Relaxed structures: Pm-3m LaB6(111) on P63/mmc Ti(0001)

3 cells of LaB6(111) on 13 of Ti(0001), with [1-21] along [7-5-20]; the film is strained by +4.0% and +4.0% in the plane and −2.5% along its normal. The learned potential PET-MAD placed the film on the substrate, for up to three pairs of terminations. DFT then relaxed up to 6 Å on each side of the interface, with the rest of the substrate held and the rest of the film rigid, and the same atoms of each slab alone.

The interface (90 B, 15 La and 65 Ti atoms), relaxed in r2SCAN+rVV10:
170
Lattice="-2.93 10.1498 0 -7.325 -7.6124 0 0 0 34.56" pbc="T T F"
Ti -7.334 -4.228 6.735
Ti -4.404 -4.228 6.735
Ti -8.799 -1.69 6.735
Ti -5.869 -1.69 6.735
Ti -2.939 -1.69 6.735
Ti -7.334 0.847 6.735
Ti -4.404 0.847 6.735
Ti -1.474 0.847 6.735
Ti -8.799 3.385 6.735
Ti -5.869 3.385 6.735
Ti -2.939 3.385 6.735
Ti -4.404 5.922 6.735
Ti -2.939 8.46 6.735
Ti -7.325 -5.922 8.906
Ti -5.86 -3.384 8.906
Ti -7.325 -0.847 8.906
Ti -4.395 -0.847 8.906
Ti -1.465 -0.847 8.906
Ti -8.79 1.691 8.906
Ti -5.86 1.691 8.906
Ti -2.93 1.691 8.906
Ti -7.325 4.228 8.906
Ti -4.395 4.228 8.906
Ti -1.465 4.228 8.906
Ti -5.86 6.765 8.906
Ti -2.93 6.765 8.906
Ti -7.325 -4.229 11.265
Ti -4.395 -4.229 11.265
Ti -8.79 -1.692 11.265
Ti -5.86 -1.692 11.265
Ti -2.93 -1.692 11.265
Ti -7.325 0.846 11.265
Ti -4.395 0.846 11.265
Ti -1.465 0.846 11.265
Ti -8.79 3.383 11.265
Ti -5.86 3.383 11.265
Ti -2.93 3.383 11.265
Ti -4.395 5.921 11.265
Ti -2.93 8.458 11.265
Ti -7.305 -1.014 13.492
Ti -8.882 1.623 13.511
Ti -2.834 1.688 13.525
Ti -5.716 1.797 13.54
Ti -1.525 4.316 13.541
Ti -5.876 6.761 13.499
Ti -2.917 6.802 13.541
Ti -7.24 -5.961 13.631
Ti -5.763 -3.338 13.601
Ti -4.52 -0.728 13.56
Ti -7.338 4.073 13.566
Ti -4.468 4.251 13.629
Ti -1.48 -0.834 13.713
Ti -7.07 0.685 15.541
Ti -4.419 -4.487 15.721
Ti -7.33 -4.15 15.721
Ti -3.226 -1.774 15.719
Ti -4.256 1.032 15.733
Ti -4.438 6.007 15.734
Ti -8.749 -1.279 15.833
Ti -8.569 2.928 15.792
Ti -2.872 3.512 15.758
Ti -1.447 1.03 16.031
Ti -5.947 -2.005 16.32
Ti -5.72 3.459 16.417
Ti -3.393 8.517 16.427
B -8.591 0.824 17.549
B -4.104 -3.152 17.599
B -7.241 -0.337 17.586
B -6.903 1.517 17.607
B -1.16 2.958 17.636
B -5.872 5.579 17.614
B -5.256 7.26 17.631
B -2.83 2.354 17.754
B -1.533 1.357 18.139
La -4.07 -0.198 18.43
La -8.76 4.031 18.364
La -2.737 5.6 18.395
B -7.35 -3.503 18.472
B -5.547 -2.941 18.566
B -6.863 -1.694 18.578
B -4.198 2.896 18.616
B -2.595 8.775 18.645
B -1.012 -0.113 18.666
B -5.96 2.459 18.653
B -5.502 4.211 18.661
B -4.332 8.263 18.655
B -6.324 -3.757 19.99
B -7.631 -2.525 19.995
B -5.913 -2.014 20.076
B -1.722 -0.889 20.11
B -4.929 2.163 20.087
B -6.182 3.431 20.125
B -4.448 3.912 20.076
B -3.343 8.042 20.127
B -2.918 9.777 20.108
La -7.592 0.633 20.424
La -6.113 6.567 20.426
La -1.778 2.311 20.556
B -5.946 -5.134 20.976
B -4.904 -0.996 21.008
B -3.146 -0.496 21.011
B -4.48 0.772 21.005
B -9.29 3.246 21.017
B -7.568 3.777 21.011
B -3.432 4.924 21.012
B -1.685 5.415 20.987
B -2.979 6.663 21.014
B -6.658 -5.891 22.431
B -3.883 -1.234 22.438
B -5.184 0.006 22.443
B -3.459 0.528 22.435
B -8.271 3.017 22.438
B -2.397 4.68 22.436
B -7.867 4.776 22.429
B -3.708 5.922 22.442
B -1.972 6.428 22.434
La -6.614 -2.765 22.893
La -5.149 3.156 22.893
La -3.684 9.076 22.893
B -3.458 -2.619 23.34
B -8.319 -0.111 23.338
B -6.598 0.344 23.337
B -7.854 1.61 23.34
B -2.459 1.581 23.338
B -0.738 2.036 23.337
B -1.994 3.302 23.34
B -6.854 5.81 23.338
B -5.133 6.265 23.337
B -4.205 -3.361 24.784
B -7.304 -0.386 24.785
B -8.6 0.869 24.784
B -1.444 1.305 24.785
B -6.866 1.365 24.783
B -2.74 2.56 24.784
B -1.006 3.056 24.783
B -5.839 5.534 24.785
B -5.401 7.285 24.783
La -4.161 -0.227 25.144
La -8.556 4.002 25.144
La -2.696 5.693 25.144
B -7.322 -3.509 25.72
B -5.618 -3.013 25.721
B -6.901 -1.785 25.723
B -1.041 -0.093 25.723
B -5.857 2.412 25.72
B -4.153 2.908 25.721
B -5.436 4.136 25.723
B -4.392 8.333 25.72
B -2.688 8.829 25.721
B -6.33 -3.754 27.197
B -7.606 -2.526 27.2
B -5.905 -2.032 27.197
B -1.746 -0.834 27.2
B -4.865 2.167 27.197
B -6.141 3.395 27.2
B -4.44 3.889 27.197
B -3.4 8.088 27.197
B -2.975 9.81 27.197
La -7.581 0.635 27.463
La -1.721 2.327 27.463
La -6.116 6.556 27.463
B -5.898 -5.245 27.845
B -4.827 -0.917 27.85
B -3.255 -0.462 27.846
B -4.433 0.676 27.845
B -9.222 3.312 27.85
B -7.65 3.767 27.846
B -3.362 5.004 27.85
B -1.79 5.458 27.846
B -2.968 6.596 27.845

The strained slab of Pm-3m LaB6(111) alone (90 B and 15 La atoms), relaxed in r2SCAN+rVV10:
105
Lattice="-2.93 10.1498 0 -7.325 -7.6124 0 0 0 23.04" pbc="T T F"
B -4.072 -3.408 6.568
B -7.28 -0.317 6.552
B -8.467 0.821 6.568
B -6.888 1.28 6.552
B -1.42 1.375 6.552
B -2.607 2.513 6.568
B -1.028 2.972 6.552
B -5.815 5.604 6.552
B -5.423 7.201 6.552
La -4.129 -0.248 6.944
La -8.524 3.981 6.944
La -2.664 5.672 6.944
B -7.288 -3.527 7.226
B -5.566 -3.038 7.245
B -6.857 -1.798 7.226
B -0.997 -0.106 7.226
B -5.823 2.394 7.226
B -4.101 2.882 7.245
B -5.392 4.123 7.226
B -4.358 8.314 7.226
B -2.636 8.803 7.245
B -6.296 -3.788 8.692
B -7.584 -2.533 8.691
B -5.856 -2.036 8.692
B -1.724 -0.842 8.691
B -4.831 2.133 8.692
B -6.119 3.388 8.69
B -4.391 3.885 8.692
B -3.366 8.054 8.692
B -2.926 9.806 8.692
La -7.543 0.593 9.269
La -1.683 2.285 9.269
La -6.078 6.514 9.269
B -5.896 -5.168 9.62
B -4.857 -1.004 9.619
B -3.121 -0.495 9.616
B -4.431 0.753 9.62
B -9.252 3.226 9.619
B -7.516 3.734 9.616
B -3.392 4.917 9.619
B -1.656 5.426 9.617
B -2.966 6.673 9.62
B -6.61 -5.93 11.066
B -3.834 -1.251 11.061
B -5.145 -0.009 11.066
B -3.415 0.51 11.061
B -8.229 2.978 11.061
B -7.81 4.739 11.061
B -2.369 4.67 11.061
B -3.68 5.912 11.066
B -1.95 6.431 11.061
La -6.576 -2.784 11.534
La -5.111 3.137 11.534
La -3.646 9.057 11.534
B -3.421 -2.638 11.981
B -8.281 -0.129 11.979
B -6.561 0.325 11.978
B -7.816 1.591 11.981
B -2.421 1.562 11.979
B -0.701 2.017 11.978
B -1.956 3.283 11.981
B -6.816 5.791 11.979
B -5.096 6.246 11.978
B -4.168 -3.379 13.424
B -7.266 -0.405 13.426
B -8.563 0.85 13.424
B -6.828 1.346 13.424
B -1.406 1.286 13.426
B -2.703 2.542 13.424
B -0.968 3.037 13.424
B -5.801 5.515 13.426
B -5.363 7.266 13.424
La -4.123 -0.246 13.785
La -8.518 3.983 13.785
La -2.658 5.675 13.785
B -7.284 -3.527 14.361
B -5.581 -3.031 14.362
B -6.863 -1.804 14.364
B -1.003 -0.112 14.364
B -5.819 2.393 14.361
B -4.116 2.889 14.362
B -5.398 4.117 14.364
B -4.354 8.314 14.361
B -2.651 8.81 14.362
B -6.292 -3.773 15.838
B -7.568 -2.545 15.841
B -5.867 -2.051 15.838
B -1.708 -0.853 15.841
B -4.827 2.148 15.838
B -6.103 3.376 15.841
B -4.402 3.87 15.838
B -3.362 8.069 15.838
B -2.937 9.791 15.838
La -7.543 0.616 16.104
La -1.683 2.308 16.104
La -6.078 6.537 16.104
B -5.861 -5.264 16.486
B -4.789 -0.936 16.491
B -3.217 -0.481 16.487
B -4.396 0.657 16.486
B -9.184 3.293 16.491
B -7.612 3.748 16.487
B -3.324 4.985 16.491
B -1.752 5.44 16.487
B -2.93 6.578 16.486
